Relaxed structures: Pnma NaMgF3(010) on I41/amd TiO2(112)

1 cell of NaMgF3(010) on 1 of TiO2(112), with [001] along [1-10]; the film is strained by +1.6% and +0.3% in the plane and −0.4% along its normal. The learned potential PET-MAD placed the film on the substrate, for up to three pairs of terminations. DFT then relaxed up to 6 Å on each side of the interface, with the rest of the substrate held and the rest of the film rigid, and the same atoms of each slab alone.

The interface (30 F, 10 Mg, 10 Na, 32 O and 16 Ti atoms), relaxed in r2SCAN+rVV10:
98
Lattice="5.3533 0 0 0 5.4594 0 0 0 50.4" pbc="T T F"
O 5.276 2.22 6.743
O 4.09 4.95 6.745
Ti 4.228 1.005 7.731
Ti 5.136 3.733 7.73
O 0.067 0.151 8.724
O 3.947 2.88 8.725
O 2.679 0.786 8.985
O 1.334 3.515 8.987
Ti 2.595 2.453 10.013
Ti 1.419 5.182 10.009
O 1.326 1.464 10.978
O 2.688 4.193 10.98
O 3.99 2.121 11.363
O 0.023 4.851 11.362
Ti 0 1.102 12.324
Ti 4.015 3.832 12.324
O 4.015 0.102 13.297
O 0 2.831 13.297
O 1.338 0.79 13.684
O 2.677 3.52 13.684
Ti 1.338 2.519 14.657
Ti 2.677 5.249 14.657
O 2.677 1.519 15.63
O 1.338 4.249 15.63
O 0 2.208 16.017
O 4.015 4.937 16.017
Ti 4.015 1.207 16.99
Ti 0 3.937 16.99
O 0 0.207 17.963
O 4.015 2.937 17.963
O 2.677 0.895 18.35
O 1.338 3.625 18.35
Ti 2.677 2.625 19.323
Ti 1.338 5.354 19.323
O 1.315 1.632 20.278
O 2.711 4.353 20.265
O 4.001 2.277 20.697
O 0.007 5.026 20.69
Ti 5.325 1.297 21.611
Ti 4.015 3.999 21.702
O 4.123 0.221 22.717
O 5.275 2.972 22.736
O 1.355 1.007 22.904
O 2.583 3.7 22.875
Ti 2.585 0.152 23.838
Ti 1.385 2.84 24.056
O 2.705 1.703 24.839
O 1.587 4.481 24.911
F 0.101 2.607 25.643
F 4.612 5.423 26.357
Mg 3.624 1.658 26.654
Mg 0.95 4.494 26.761
F 2.506 3.216 27.18
F 2.087 0.515 27.281
F 4.283 1.58 28.526
Na 3.577 4.699 28.54
F 0.402 4.15 28.584
Na 1.145 1.966 28.674
F 2.139 0.536 30.103
F 2.613 3.279 30.091
Mg 3.724 1.681 30.447
Mg 1.023 4.398 30.466
F 4.803 0.071 30.826
F 5.309 2.785 30.868
Na 0.97 1.388 32.353
F 3.196 1.845 32.354
Na 3.783 4.118 32.354
F 1.555 4.571 32.353
F 4.794 0.064 33.858
F 5.31 2.795 33.859
Mg 3.714 1.681 34.234
Mg 1.038 4.41 34.234
F 2.117 0.567 34.608
F 2.634 3.296 34.61
F 4.231 1.515 36.115
Na 1.103 1.97 36.114
F 0.52 4.245 36.115
Na 3.646 4.7 36.115
F 2.116 0.566 37.622
F 2.633 3.294 37.619
Mg 3.713 1.679 37.996
Mg 1.037 4.408 37.995
F 4.794 0.063 38.372
F 5.309 2.793 38.371
Na 0.967 1.39 39.868
F 3.202 1.849 39.889
Na 3.783 4.122 39.872
F 1.547 4.574 39.888
F 4.78 0.049 41.407
F 5.324 2.779 41.407
Mg 3.701 1.686 41.79
Mg 1.051 4.414 41.79
F 2.094 0.586 42.145
F 2.657 3.317 42.148
Na 0.94 1.995 43.492
Na 3.809 4.725 43.49
F 4.142 1.493 43.675
F 0.607 4.223 43.674

The strained slab of Pnma NaMgF3(010) alone (30 F, 10 Mg and 10 Na atoms), relaxed in r2SCAN+rVV10:
50
Lattice="5.3533 0 0 0 5.4594 0 0 0 30.72" pbc="T T F"
F 4.871 0.14 6.671
F 5.221 2.871 6.668
Mg 3.785 1.675 7.098
Mg 0.956 4.404 7.098
F 2.233 0.434 7.329
F 2.507 3.164 7.329
Na 1.131 1.894 8.865
Na 3.611 4.625 8.865
F 4.234 1.505 8.97
F 0.507 4.233 8.97
F 2.121 0.532 10.441
F 2.62 3.261 10.44
Mg 3.71 1.651 10.856
Mg 1.03 4.38 10.856
F 4.8 0.05 11.246
F 5.294 2.78 11.248
Na 0.964 1.373 12.744
F 3.191 1.83 12.744
Na 3.778 4.103 12.744
F 1.549 4.556 12.744
F 4.789 0.049 14.248
F 5.304 2.78 14.249
Mg 3.709 1.666 14.625
Mg 1.033 4.395 14.625
F 2.112 0.552 14.998
F 2.628 3.281 15.001
F 4.225 1.5 16.505
Na 1.097 1.954 16.505
F 0.515 4.23 16.505
Na 3.641 4.685 16.506
F 2.111 0.551 18.012
F 2.628 3.279 18.009
Mg 3.708 1.664 18.386
Mg 1.032 4.393 18.386
F 4.788 0.048 18.763
F 5.304 2.779 18.762
Na 0.962 1.375 20.259
F 3.196 1.834 20.279
Na 3.778 4.107 20.262
F 1.542 4.559 20.279
F 4.775 0.034 21.797
F 5.319 2.764 21.797
Mg 3.696 1.671 22.181
Mg 1.046 4.399 22.18
F 2.089 0.571 22.536
F 2.652 3.302 22.538
Na 0.935 1.98 23.882
Na 3.803 4.71 23.881
F 4.136 1.478 24.065
F 0.602 4.208 24.064

The interface (30 F, 10 Mg, 10 Na, 32 O and 16 Ti atoms), relaxed in r2SCAN+rVV10:
98
Lattice="5.3533 0 0 0 5.4594 0 0 0 50.4" pbc="T T F"
O 5.276 2.22 6.888
O 4.09 4.95 6.89
Ti 4.228 1.005 7.875
Ti 5.136 3.733 7.875
O 0.067 0.151 8.869
O 3.947 2.88 8.87
O 2.679 0.786 9.13
O 1.334 3.515 9.132
Ti 2.595 2.453 10.158
Ti 1.419 5.182 10.155
O 1.326 1.464 11.123
O 2.688 4.193 11.125
O 3.99 2.121 11.508
O 0.023 4.851 11.507
Ti 0 1.102 12.469
Ti 4.015 3.832 12.469
O 4.015 0.102 13.442
O 0 2.831 13.442
O 1.338 0.79 13.829
O 2.677 3.52 13.829
Ti 1.338 2.519 14.802
Ti 2.677 5.249 14.802
O 2.677 1.519 15.775
O 1.338 4.249 15.775
O 0 2.208 16.162
O 4.015 4.937 16.162
Ti 4.015 1.207 17.135
Ti 0 3.937 17.135
O 0 0.207 18.108
O 4.015 2.937 18.108
O 2.677 0.895 18.495
O 1.338 3.625 18.495
Ti 2.677 2.625 19.468
Ti 1.338 5.354 19.468
O 1.304 1.633 20.407
O 2.711 4.363 20.408
O 4.008 2.289 20.844
O 0.007 5.019 20.844
Ti 0.002 1.283 21.805
Ti 4.014 4.013 21.804
O 4.162 0.216 22.915
O 5.209 2.945 22.914
O 1.431 1.006 22.993
O 2.587 3.736 22.994
Ti 2.641 0.204 24.091
Ti 1.376 2.934 24.091
O 2.545 1.794 24.995
O 1.47 4.524 24.995
F 0.211 2.539 26.021
F 3.805 5.268 26.021
Na 0.546 0.392 26.409
Na 3.471 3.121 26.409
F 2.284 1.723 27.771
F 1.732 4.453 27.772
Mg 3.324 0.092 27.985
Mg 0.693 2.822 27.985
F 4.931 1.203 28.333
F 4.439 3.933 28.333
F 2.878 0.223 29.914
Na 3.394 2.532 29.913
F 1.139 2.951 29.914
Na 0.623 5.262 29.914
F 4.942 1.176 31.433
F 4.427 3.904 31.432
Mg 3.346 0.062 31.808
Mg 0.67 2.791 31.808
F 2.266 1.677 32.184
F 1.75 4.408 32.182
Na 0.735 0.351 33.688
F 0.153 2.626 33.688
Na 3.279 3.081 33.689
F 3.863 5.356 33.689
F 2.265 1.675 35.193
F 1.749 4.407 35.195
Mg 3.345 0.06 35.57
Mg 0.669 2.789 35.569
F 4.942 1.175 35.945
F 4.426 3.903 35.946
F 2.829 0.226 37.451
Na 3.416 2.499 37.451
F 1.187 2.953 37.45
Na 0.602 5.229 37.45
F 4.933 1.177 38.95
F 4.437 3.905 38.951
Mg 3.347 0.049 39.336
Mg 0.67 2.777 39.336
F 2.257 1.658 39.748
F 1.758 4.388 39.744
F 0.15 2.633 41.222
F 3.866 5.362 41.222
Na 0.766 0.297 41.316
Na 3.251 3.026 41.319
F 2.143 1.564 42.875
F 1.87 4.295 42.879
Mg 3.422 0.074 43.092
Mg 0.594 2.803 43.093
F 4.852 1.277 43.536
F 4.513 4.004 43.53

The strained slab of Pnma NaMgF3(010) alone (30 F, 10 Mg and 10 Na atoms), relaxed in r2SCAN+rVV10:
50
Lattice="5.3533 0 0 0 5.4594 0 0 0 30.72" pbc="T T F"
F 0.244 2.584 6.656
F 3.779 5.313 6.657
Na 0.573 0.361 6.83
Na 3.45 3.091 6.83
F 2.306 1.701 8.199
F 1.717 4.431 8.2
Mg 3.338 0.056 8.538
Mg 0.685 2.785 8.538
F 4.965 1.146 8.921
F 4.412 3.876 8.921
F 2.844 0.218 10.444
F 1.181 2.947 10.443
Na 3.413 2.497 10.455
Na 0.61 5.225 10.454
F 4.947 1.164 11.963
F 4.432 3.893 11.961
Mg 3.351 0.051 12.338
Mg 0.675 2.779 12.338
F 2.271 1.665 12.714
F 1.755 4.396 12.711
Na 0.74 0.339 14.218
F 0.158 2.614 14.218
Na 3.284 3.07 14.219
F 3.868 5.344 14.218
F 2.27 1.663 15.722
F 1.754 4.395 15.725
Mg 3.35 0.049 16.099
Mg 0.674 2.777 16.099
F 4.946 1.163 16.475
F 4.431 3.892 16.476
F 2.833 0.214 17.98
Na 3.42 2.488 17.98
F 1.192 2.941 17.98
Na 0.607 5.217 17.98
F 4.938 1.165 19.48
F 4.442 3.894 19.481
Mg 3.352 0.037 19.866
Mg 0.675 2.765 19.865
F 2.262 1.646 20.277
F 1.763 4.377 20.273
Na 0.771 0.285 21.846
F 0.155 2.621 21.752
Na 3.256 3.015 21.848
F 3.87 5.35 21.751
F 2.148 1.552 23.404
F 1.875 4.283 23.409
Mg 3.426 0.062 23.621
Mg 0.599 2.792 23.623
F 4.857 1.265 24.066
F 4.518 3.993 24.06
